Relaxed crystal structures

Ga4VO8 (C2/m), relaxed in r2SCAN+U:
{"group": "C2/m", "cell": {"a": 12.226, "b": 3.028, "c": 9.444, "beta": 125.07}, "sites": [["Ga", "4i", 0.24, 0, 0.6359], ["Ga", "4i", 0.4603, 0, 0.282], ["V", "2a", 0, 0, 0], ["O", "4i", 0.1094, 0, 0.6906], ["O", "4i", 0.1638, 0, 0.2164], ["O", "4i", 0.3551, 0, 0.5418], ["O", "4i", 0.4429, 0, 0.0769]]}

Fe4VO8 (C2/m), relaxed in r2SCAN+U:
{"group": "C2/m", "cell": {"a": 10.25, "b": 5.897, "c": 5.878, "beta": 126.44}, "sites": [["V", "2a", 0, 0, 0], ["Fe", "4i", 0.3769, 0, 0.6461], ["Fe", "4e", 0.25, 0.25, 0], ["O", "4i", 0.2426, 0, 0.2373], ["O", "4i", 0.2561, 0, 0.7838], ["O", "8j", 0.007, 0.236, 0.7835]]}

V2ReO6 (P42/mnm), relaxed in r2SCAN+U:
{"group": "P4_2/mnm", "cell": {"a": 4.523, "c": 9.137}, "sites": [["Re", "2a", 0, 0, 0], ["V", "4e", 0, 0, 0.3339], ["O", "4f", 0.2991, 0.2991, 0], ["O", "8j", 0.3027, 0.3027, 0.3364]]}

V2TcO5 (C2/c), relaxed in r2SCAN+U:
{"group": "C2/c", "cell": {"a": 10.233, "b": 5.096, "c": 7.099, "beta": 111.99}, "sites": [["Tc", "4a", 0, 0, 0], ["V", "8f", 0.3708, -0.0074, 0.7825], ["O", "8f", 0.0787, 0.3443, 0.9426], ["O", "8f", 0.3079, 0.6442, 0.8394], ["O", "4e", 0, 0.1905, 0.25]]}
